Relaxed surfaces of BiIrTe (P213)

Miller indices refer to the conventional cell with roughly a = 6.6 Å. A slab's termination, or an adsorbate's site, needn't be the most stable one. Unless it was free, the lattice is the bulk crystal's, which may come from another functional.

A (100) slab (8 Bi, 8 Ir and 8 Te atoms), relaxed in r2SCAN:
24
Lattice="6.5675 0 0 0 6.5675 0 0 0 26.034" pbc="T T F"
Bi 0.592 0.662 7.237
Te 3.951 5.785 7.302
Ir 1.663 4.941 8.234
Ir 4.849 1.486 8.373
Te 2.408 2.456 8.807
Bi 5.75 4.031 8.895
Bi 2.604 5.81 10.549
Te 5.856 0.794 10.577
Ir 1.655 1.686 11.315
Ir 5.046 4.955 11.408
Bi 4.139 2.49 12.217
Te 0.893 4.097 12.187
Bi 0.855 0.794 13.817
Te 4.177 5.754 13.847
Ir 1.762 4.897 14.626
Ir 4.939 1.598 14.719
Te 2.572 2.489 15.457
Bi 5.888 4.041 15.485
Bi 2.466 5.82 17.139
Te 5.692 0.828 17.227
Ir 1.566 1.798 17.661
Ir 4.947 4.91 17.8
Te 0.667 4.066 18.732
Bi 3.876 2.622 18.797

A (201) slab (16 Bi, 16 Ir and 16 Te atoms), relaxed in r2SCAN:
48
Lattice="6.5675 0 0 0 14.6854 0 0 0 26.1688" pbc="T T F"
Te 2.143 1.257 8.139
Te 3.846 4.858 8.297
Bi 4.823 8.562 8.262
Bi 3.161 12.488 8.263
Te 6.325 13.398 8.456
Ir 1.57 3.691 8.773
Bi 0.573 6.255 8.899
Ir 4.34 0.242 8.972
Bi 5.635 2.615 9.049
Te 1.082 9.819 8.955
Ir 5.294 11.062 9.25
Ir 1.724 14.071 10.093
Ir 4.76 6.601 10.168
Bi 2.462 3.377 11.25
Te 2.342 7.032 11.153
Te 3.969 10.651 11.344
Ir 1.596 9.559 11.544
Bi 4.028 14.333 11.495
Ir 4.911 2.237 11.675
Bi 0.679 12.116 11.808
Te 0.773 1.09 11.95
Te 5.641 4.808 11.942
Bi 5.692 8.4 12
Ir 1.533 5.25 13.002
Ir 4.817 12.373 13.167
Te 4.056 1.847 14.219
Bi 2.409 9.222 14.168
Te 2.357 12.814 14.227
Bi 3.963 5.507 14.361
Ir 1.627 0.7 14.494
Ir 4.88 8.064 14.625
Bi 0.744 3.29 14.674
Te 0.685 6.971 14.825
Bi 5.745 14.246 14.919
Te 5.626 10.59 15.016
Ir 1.476 11.022 16.001
Ir 5.007 3.551 16.076
Ir 2.01 6.56 16.919
Bi 2.352 0.322 17.119
Ir 1.057 2.695 17.197
Te 4.366 7.803 17.213
Bi 3.857 11.368 17.27
Ir 4.854 13.932 17.396
Te 3.041 4.224 17.713
Bi 6.445 5.135 17.906
Bi 1.539 9.06 17.907
Te 0.562 12.765 17.872
Te 5.427 1.68 18.03

A (110) slab (12 Bi, 12 Ir and 12 Te atoms), relaxed in r2SCAN:
36
Lattice="6.5675 0 0 0 9.2879 0 0 0 28.3846" pbc="T T F"
Te 1.92 9.278 7.293
Bi 5.66 1.035 8.253
Te 3.992 3.541 8.39
Ir 1.764 2.231 8.526
Ir 1.649 7.132 8.634
Bi 0.778 4.659 9.431
Bi 4.243 6.988 9.381
Ir 4.886 4.589 10.667
Bi 2.604 1.184 10.794
Te 0.87 8.128 10.796
Ir 5.06 9.267 10.756
Te 5.801 2.324 11.827
Te 2.477 4.674 11.844
Ir 1.628 2.405 13.036
Bi 5.816 5.729 12.994
Ir 1.716 6.963 13.001
Te 4.146 8.106 13.019
Bi 0.823 0.006 14.173
Bi 4.107 2.316 14.211
Ir 4.912 9.205 15.348
Te 0.862 3.504 15.365
Ir 5 4.647 15.383
Bi 2.532 5.881 15.39
Te 5.761 6.936 16.541
Te 2.517 9.286 16.558
Bi 5.888 1.138 17.591
Ir 1.777 2.343 17.628
Te 4.154 3.482 17.588
Ir 1.602 7.021 17.718
Bi 0.959 4.622 19.004
Bi 4.062 6.95 18.954
Ir 4.933 4.478 19.751
Ir 5.048 0.091 19.858
Te 0.708 8.069 19.994
Bi 2.377 1.287 20.132
Te 5.204 2.331 21.091

A (211) slab (32 Bi, 32 Ir and 32 Te atoms), relaxed in r2SCAN with the first 40 atoms held:
96
Lattice="11.3753 0 0 0 18.5757 0 0 0 25.1847" pbc="T T F"
Bi 7.133 0 11.114
Ir 8.506 2.385 11.143
Bi 7.133 9.288 11.114
Ir 8.506 11.672 11.143
Te 9.952 4.644 11.184
Bi 1.352 6.966 11.18
Te 4.27 6.966 11.18
Ir 8.608 6.966 11.18
Te 9.952 13.932 11.184
Bi 1.352 16.254 11.18
Te 4.27 16.254 11.18
Ir 8.608 16.254 11.18
Te 6.16 3.479 11.848
Te 6.16 12.767 11.848
Bi 3.341 1.104 11.883
Bi 3.341 10.392 11.883
Ir 0.922 4.581 12.484
Ir 0.922 13.869 12.484
Ir 0.922 0 12.592
Ir 0.922 9.288 12.592
Bi 7.133 5.862 13.223
Te 9.952 8.13 13.188
Bi 7.133 15.15 13.223
Te 9.952 17.418 13.188
Bi 3.341 4.644 13.795
Ir 4.714 7.028 13.825
Bi 3.341 13.932 13.795
Ir 4.714 16.316 13.825
Te 6.16 0 13.865
Te 0.478 2.322 13.861
Ir 4.816 2.322 13.861
Bi 8.935 2.322 13.861
Te 6.16 9.288 13.865
Te 0.478 11.61 13.861
Ir 4.816 11.61 13.861
Bi 8.935 11.61 13.861
Te 2.368 8.123 14.529
Te 2.368 17.411 14.529
Bi 10.925 5.748 14.564
Bi 10.925 15.036 14.564
Ir 8.346 0.068 7.689
Te 5.592 7.882 7.739
Te 6.12 17.532 7.739
Bi 3.382 5.737 7.762
Bi 2.78 14.368 7.915
Bi 11.04 13.841 8.331
Te 2.368 18.47 8.326
Bi 4.982 2.35 8.443
Bi 11.283 4.539 8.38
Te 2.34 9.315 8.406
Bi 5.047 11.608 8.419
Te 8.04 2.429 8.514
Ir 1.078 7.003 8.593
Te 8.012 12.171 8.582
Ir 0.927 16.271 8.564
Ir 1.298 11.713 8.685
Ir 1.243 2.227 8.79
Te 10.026 7.997 9.073
Te 9.956 17.313 9.127
Bi 7.053 5.755 9.203
Bi 6.943 15.014 9.302
Ir 4.682 9.251 9.811
Ir 4.733 18.483 9.763
Ir 4.675 4.612 9.968
Ir 4.597 13.862 9.994
Bi 10.917 10.431 10.466
Bi 10.919 1.165 10.554
Te 2.382 3.515 10.593
Te 2.362 12.765 10.67
Ir 8.511 9.202 15.191
Ir 8.551 18.495 15.183
Ir 8.51 4.678 15.28
Ir 8.531 13.946 15.294
Te 6.25 3.363 15.893
Te 6.276 12.67 15.883
Bi 3.386 10.538 16.005
Bi 3.367 1.272 16.136
Ir 0.988 2.696 16.332
Ir 3.678 3.968 16.307
Ir 1.009 7.082 16.349
Ir 1.055 11.996 16.33
Ir 3.743 13.302 16.318
Ir 1.077 16.284 16.342
Bi 5.037 6.807 16.515
Bi 4.874 15.936 16.515
Te 8.103 6.928 16.627
Te 7.986 16.211 16.612
Bi 11.045 0.058 16.676
Bi 10.942 9.474 16.662
Te 9.97 12.738 17.23
Te 9.863 3.444 17.273
Bi 7.808 1.209 17.385
Bi 7.17 10.195 17.364
Te 1.701 4.887 17.622
Ir 4.779 9.138 17.711
Te 1.739 14.118 17.695
